Relaxed structures from a DFT study of Pd at the coincidence interface of Mo(001) with TiN(001)

They can include metastable forms and reference structures, such as a clean host or a free molecule. Learned potentials proposed many of the starting structures, and made any amorphous part.

A slab (Mo74N36PdTi36), relaxed in r2SCAN with the first 26 atoms held:
147
Lattice="6.3013 6.3013 0 -6.3013 6.3013 0 0 0 35.49" pbc="T T F"
Ti 0.128 2.231 12.841
N -2.032 6.373 12.768
Ti 2.118 4.221 12.874
Ti 0.077 6.375 12.884
Ti -2.03 8.482 12.884
Ti 2.101 8.51 12.869
Ti 0.106 10.506 12.869
Ti -2.035 4.213 12.968
N -4.114 4.291 12.956
N 0.045 4.298 12.969
N 4.235 4.281 12.975
N 2.178 6.338 12.975
Ti -4.191 6.37 12.968
Ti 4.269 6.372 12.971
N 0.043 8.448 12.971
N -4.107 8.45 12.969
N 0.029 0.049 13.082
N -2.054 2.132 13.082
Mo -3.588 4.816 15.112
Mo -0.289 4.812 15.117
Mo 2.977 5.08 15.126
Mo -3.592 8.115 15.117
Mo -0.277 8.128 15.126
Mo -0.518 1.585 15.201
Mo 3.044 7.966 15.172
Mo -0.438 11.449 15.172
N 0.052 2.156 6.526
N -2.043 4.259 6.495
N 2.16 4.264 6.509
N -4.146 6.362 6.495
N 0.057 6.362 6.499
N 4.257 6.362 6.512
N -2.044 8.463 6.498
N 2.162 8.458 6.517
N 0.053 10.567 6.518
Ti 0.056 0.06 6.684
Ti -2.044 2.161 6.684
Ti 2.158 2.158 6.675
Ti -4.143 4.262 6.677
Ti 0.055 4.263 6.675
Ti 4.256 4.261 6.679
Ti -2.044 6.361 6.652
Ti 2.158 6.36 6.679
Ti 0.056 8.46 6.673
N -2.045 6.361 8.646
N 0.056 0.06 8.691
N -2.043 2.16 8.691
Ti 0.06 2.164 8.717
N 2.158 2.157 8.674
N -4.142 4.264 8.68
Ti -2.045 4.257 8.668
N 0.053 4.263 8.674
Ti 2.15 4.254 8.69
N 4.259 4.261 8.679
Ti -4.149 6.361 8.668
Ti 0.061 6.362 8.676
N 2.157 6.363 8.679
Ti 4.259 6.363 8.692
Ti -2.043 8.465 8.676
N 0.055 8.46 8.669
Ti 2.152 8.468 8.702
Ti 0.062 10.557 8.701
Ti 0.039 0.058 10.831
Ti -2.046 2.144 10.833
N 0.057 2.162 10.809
N -2.043 4.249 10.832
Ti -4.121 4.285 10.791
Ti 0.038 4.279 10.782
N 2.155 4.259 10.808
Ti 4.254 4.294 10.809
Ti -2.057 6.348 10.799
N -4.156 6.362 10.831
N 0.064 6.363 10.81
Ti 2.19 6.358 10.807
Ti -4.126 8.443 10.782
N -2.042 8.47 10.81
Ti 0.046 8.452 10.769
N 2.158 8.463 10.813
N 0.058 10.563 10.813
N 4.263 6.367 10.853
Mo 1.242 3.347 16.613
Mo -1.913 6.491 16.563
Mo 1.224 6.498 16.612
Mo -1.907 9.628 16.608
Mo 1.232 9.636 16.624
Mo -1.909 3.366 16.65
Mo -5.04 6.496 16.651
Mo 4.382 6.487 16.805
Mo -3.48 4.924 18.233
Mo -0.337 4.93 18.23
Mo 2.801 4.906 18.234
Mo -3.475 8.067 18.231
Mo -0.343 8.06 18.229
Mo 2.795 8.077 18.249
Mo -0.328 11.201 18.249
Mo -0.326 1.778 18.258
Mo 1.239 3.343 19.792
Mo -1.912 3.351 19.799
Mo -5.055 6.492 19.798
Mo -1.912 6.495 19.769
Mo 1.231 6.49 19.798
Mo -1.915 9.636 19.783
Mo 1.237 9.642 19.805
Mo 4.389 6.493 19.854
Mo -0.336 1.766 21.393
Mo -3.486 4.916 21.38
Mo -0.338 4.917 21.383
Mo 2.812 4.913 21.388
Mo -3.486 8.066 21.384
Mo -0.341 8.066 21.379
Mo 2.813 8.068 21.388
Mo -0.336 11.215 21.387
Mo -1.913 3.338 22.946
Mo 1.238 3.346 22.943
Mo -5.064 6.49 22.941
Mo -1.91 6.49 22.948
Mo -1.913 9.641 22.941
Mo 1.239 6.496 22.982
Mo 4.386 6.49 22.974
Mo 1.238 9.638 22.976
Mo -0.355 1.761 24.526
Mo -3.485 4.904 24.52
Mo -0.343 4.93 24.536
Mo 2.816 4.926 24.535
Mo -3.466 8.059 24.527
Mo -0.33 8.064 24.525
Mo 2.804 8.065 24.527
Mo -0.339 11.203 24.519
Mo -1.927 3.339 26.116
Mo 1.239 3.348 26.071
Mo -5.063 6.476 26.068
Mo -1.897 6.508 26.142
Mo 4.371 6.507 26.147
Mo -1.897 9.639 26.112
Mo 1.236 6.5 26.173
Mo 1.238 9.62 26.175
Mo -0.261 1.761 27.649
Mo -0.337 4.795 27.606
Mo 2.808 4.783 27.607
Mo -3.54 4.987 27.583
Mo -3.56 8.056 27.648
Mo -0.477 8.133 27.568
Mo 2.941 8.133 27.564
Mo -0.279 11.294 27.585
Pd 1.238 6.51 28.948
Mo 1.234 3.394 28.992
Mo -5.062 6.503 28.987

A slab (Mo74N36PdTi36), relaxed in r2SCAN with the first 26 atoms held:
147
Lattice="6.3013 6.3013 0 -6.3013 6.3013 0 0 0 35.49" pbc="T T F"
Ti 0.128 2.231 12.841
N -2.032 6.373 12.768
Ti 2.118 4.221 12.874
Ti 0.077 6.375 12.884
Ti -2.03 8.482 12.884
Ti 2.101 8.51 12.869
Ti 0.106 10.506 12.869
Ti -2.035 4.213 12.968
N -4.114 4.291 12.956
N 0.045 4.298 12.969
N 4.235 4.281 12.975
N 2.178 6.338 12.975
Ti -4.191 6.37 12.968
Ti 4.269 6.372 12.971
N 0.043 8.448 12.971
N -4.107 8.45 12.969
N 0.029 0.049 13.082
N -2.054 2.132 13.082
Mo -3.588 4.816 15.112
Mo -0.289 4.812 15.117
Mo 2.977 5.08 15.126
Mo -3.592 8.115 15.117
Mo -0.277 8.128 15.126
Mo -0.518 1.585 15.201
Mo 3.044 7.966 15.172
Mo -0.438 11.449 15.172
Pd 0.187 10.409 4.597
N 0.052 2.163 6.528
N -2.043 4.259 6.494
N 2.155 4.265 6.51
N -4.142 6.37 6.512
N 0.058 6.363 6.497
N 4.253 6.367 6.523
N 2.172 8.449 6.545
N -2.052 8.459 6.517
Ti -4.113 4.267 6.632
Ti 0.052 8.429 6.624
N 0.039 10.584 6.602
Ti 0.053 0.084 6.66
Ti -2.049 2.16 6.684
Ti 0.053 4.265 6.681
Ti 4.234 4.266 6.654
Ti -2.048 6.366 6.652
Ti 2.16 6.366 6.679
Ti -4.141 8.459 6.676
N -2.045 6.361 8.646
N 0.056 8.464 8.649
N 0.056 0.061 8.682
N -2.045 2.162 8.69
Ti 0.059 2.16 8.718
N 2.158 2.157 8.674
N -4.145 4.264 8.661
Ti -2.048 4.259 8.674
N 0.055 4.262 8.677
Ti 2.155 4.255 8.693
N 4.258 4.262 8.669
Ti -4.151 6.356 8.669
Ti 0.059 6.366 8.682
N 2.156 6.364 8.679
Ti 4.262 6.36 8.694
Ti -2.037 8.469 8.677
Ti 2.146 8.474 8.701
Ti 0.061 10.558 8.726
Ti 0.039 0.06 10.834
Ti -2.046 2.142 10.833
N 0.057 2.163 10.81
N -2.044 4.249 10.832
Ti -4.117 4.285 10.799
Ti 0.036 4.283 10.774
N 2.155 4.259 10.809
Ti 4.251 4.295 10.812
Ti -2.058 6.349 10.799
N -4.156 6.362 10.833
N 0.065 6.364 10.811
Ti 2.19 6.359 10.807
Ti -4.126 8.442 10.783
Ti 0.047 8.448 10.779
N -2.043 8.471 10.812
N 2.159 8.464 10.814
N 0.058 10.563 10.803
N 4.263 6.367 10.855
Mo 1.242 3.347 16.615
Mo -1.913 6.491 16.564
Mo 1.224 6.499 16.614
Mo -1.906 9.628 16.611
Mo 1.232 9.637 16.626
Mo -1.909 3.366 16.652
Mo -5.039 6.496 16.652
Mo 4.383 6.487 16.807
Mo -3.48 4.925 18.234
Mo -0.338 4.931 18.23
Mo 2.801 4.907 18.233
Mo -3.475 8.068 18.232
Mo -0.343 8.061 18.227
Mo 2.795 8.078 18.247
Mo -0.327 11.202 18.25
Mo -0.325 1.779 18.258
Mo 1.24 3.344 19.794
Mo -1.911 3.352 19.804
Mo -5.054 6.493 19.8
Mo -1.912 6.495 19.769
Mo 1.231 6.491 19.797
Mo -1.915 9.637 19.789
Mo 1.238 9.644 19.807
Mo 4.39 6.493 19.855
Mo -0.336 1.769 21.393
Mo -3.486 4.918 21.382
Mo -0.337 4.92 21.38
Mo 2.812 4.916 21.385
Mo -3.486 8.068 21.384
Mo -0.341 8.068 21.375
Mo 2.814 8.07 21.384
Mo -0.335 11.217 21.39
Mo 1.239 3.345 22.943
Mo -5.064 6.492 22.945
Mo -1.913 3.342 22.96
Mo -1.911 6.493 22.95
Mo 1.24 6.497 22.977
Mo 4.389 6.493 22.976
Mo -1.912 9.645 22.955
Mo 1.238 9.641 22.98
Mo -0.358 1.769 24.528
Mo -3.484 4.903 24.528
Mo -0.341 4.936 24.527
Mo 2.814 4.931 24.525
Mo -3.464 8.067 24.528
Mo -0.328 8.068 24.511
Mo 2.802 8.069 24.512
Mo -0.339 11.203 24.528
Mo -1.934 3.334 26.143
Mo 1.239 3.354 26.066
Mo -5.062 6.482 26.066
Mo -1.892 6.503 26.14
Mo 4.366 6.503 26.144
Mo -1.89 9.634 26.138
Mo 1.237 6.511 26.177
Mo 1.239 9.627 26.178
Mo -0.466 8.068 27.526
Mo 2.931 8.068 27.524
Mo -0.247 1.771 27.65
Mo -0.27 4.828 27.593
Mo 2.743 4.816 27.595
Mo -3.554 5.012 27.595
Mo -3.573 8.068 27.648
Mo -0.269 11.317 27.596
Mo 1.236 3.359 28.992
Mo -5.062 6.479 28.99

A slab (Mo74N36PdTi36), relaxed in r2SCAN with the first 26 atoms held:
147
Lattice="6.3013 6.3013 0 -6.3013 6.3013 0 0 0 35.49" pbc="T T F"
Ti 0.128 2.231 12.841
N -2.032 6.373 12.768
Ti 2.118 4.221 12.874
Ti 0.077 6.375 12.884
Ti -2.03 8.482 12.884
Ti 2.101 8.51 12.869
Ti 0.106 10.506 12.869
Ti -2.035 4.213 12.968
N -4.114 4.291 12.956
N 0.045 4.298 12.969
N 4.235 4.281 12.975
N 2.178 6.338 12.975
Ti -4.191 6.37 12.968
Ti 4.269 6.372 12.971
N 0.043 8.448 12.971
N -4.107 8.45 12.969
N 0.029 0.049 13.082
N -2.054 2.132 13.082
Mo -3.588 4.816 15.112
Mo -0.289 4.812 15.117
Mo 2.977 5.08 15.126
Mo -3.592 8.115 15.117
Mo -0.277 8.128 15.126
Mo -0.518 1.585 15.201
Mo 3.044 7.966 15.172
Mo -0.438 11.449 15.172
Pd -1.868 4.374 4.575
N 0.057 2.148 6.547
N 2.161 4.264 6.505
N -4.153 6.367 6.511
N 0.067 6.372 6.524
N 4.258 6.357 6.51
N -2.044 8.464 6.495
N 2.158 8.454 6.532
N 0.047 10.568 6.517
N -2.062 4.244 6.573
Ti 0.09 4.262 6.628
Ti -2.046 6.396 6.609
Ti 0.057 0.061 6.686
Ti -2.047 2.136 6.66
Ti 2.154 2.156 6.673
Ti -4.166 4.261 6.659
Ti 4.255 4.26 6.685
Ti 2.156 6.363 6.679
Ti 0.058 8.458 6.674
N -2.044 6.36 8.628
N 0.057 0.061 8.691
N -2.043 2.162 8.68
Ti 0.057 2.171 8.716
N 2.158 2.159 8.673
N -4.141 4.264 8.673
Ti -2.042 4.262 8.693
N 0.052 4.263 8.654
Ti 2.145 4.255 8.697
N 4.26 4.262 8.681
Ti -4.143 6.359 8.669
Ti 0.054 6.356 8.675
N 2.157 6.363 8.679
Ti 4.26 6.368 8.695
Ti -2.043 8.462 8.68
N 0.055 8.46 8.669
Ti 2.155 8.471 8.703
Ti 0.069 10.557 8.703
Ti 0.04 0.06 10.83
Ti -2.045 2.142 10.838
N 0.057 2.162 10.81
Ti -4.125 4.286 10.792
N -2.043 4.251 10.818
Ti 0.043 4.28 10.788
N 2.156 4.26 10.808
Ti 4.252 4.292 10.8
N -4.156 6.363 10.833
Ti -2.058 6.356 10.803
N 0.065 6.364 10.812
Ti 2.191 6.359 10.808
Ti -4.127 8.443 10.782
N -2.042 8.47 10.811
Ti 0.047 8.452 10.771
N 2.159 8.464 10.815
N 0.057 10.564 10.814
N 4.263 6.367 10.854
Mo 1.242 3.348 16.615
Mo -1.913 6.491 16.565
Mo 1.224 6.499 16.614
Mo -1.906 9.628 16.611
Mo 1.232 9.637 16.626
Mo -1.909 3.366 16.652
Mo -5.039 6.496 16.652
Mo 4.383 6.487 16.807
Mo -3.48 4.925 18.234
Mo -0.338 4.931 18.229
Mo 2.801 4.907 18.233
Mo -3.475 8.068 18.231
Mo -0.343 8.061 18.227
Mo 2.795 8.079 18.247
Mo -0.327 11.201 18.25
Mo -0.325 1.779 18.258
Mo 1.239 3.344 19.793
Mo -1.911 3.352 19.804
Mo -5.055 6.493 19.8
Mo -1.912 6.495 19.77
Mo 1.231 6.491 19.797
Mo -1.915 9.637 19.788
Mo 1.238 9.644 19.807
Mo 4.39 6.493 19.855
Mo -0.336 1.769 21.393
Mo -3.486 4.918 21.382
Mo -0.337 4.92 21.38
Mo 2.812 4.916 21.384
Mo -3.486 8.068 21.384
Mo -0.341 8.068 21.375
Mo 2.814 8.069 21.384
Mo -0.336 11.217 21.39
Mo 1.238 3.345 22.943
Mo -5.064 6.492 22.945
Mo -1.914 3.342 22.96
Mo -1.912 6.493 22.95
Mo 1.239 6.497 22.977
Mo 4.388 6.493 22.976
Mo -1.912 9.645 22.954
Mo 1.238 9.641 22.98
Mo -0.358 1.769 24.528
Mo -3.484 4.903 24.528
Mo -0.341 4.936 24.527
Mo 2.814 4.931 24.525
Mo -3.464 8.067 24.528
Mo -0.328 8.068 24.511
Mo 2.802 8.069 24.512
Mo -0.34 11.203 24.527
Mo -1.934 3.334 26.143
Mo 1.239 3.354 26.066
Mo -5.063 6.482 26.066
Mo -1.893 6.503 26.14
Mo 4.366 6.503 26.144
Mo -1.89 9.634 26.138
Mo 1.237 6.511 26.176
Mo 1.238 9.626 26.178
Mo -0.466 8.068 27.526
Mo 2.931 8.068 27.524
Mo -0.247 1.771 27.649
Mo -0.27 4.829 27.593
Mo 2.743 4.816 27.595
Mo -3.555 5.012 27.595
Mo -3.573 8.068 27.648
Mo -0.269 11.316 27.596
Mo 1.236 3.359 28.992
Mo -5.062 6.479 28.99
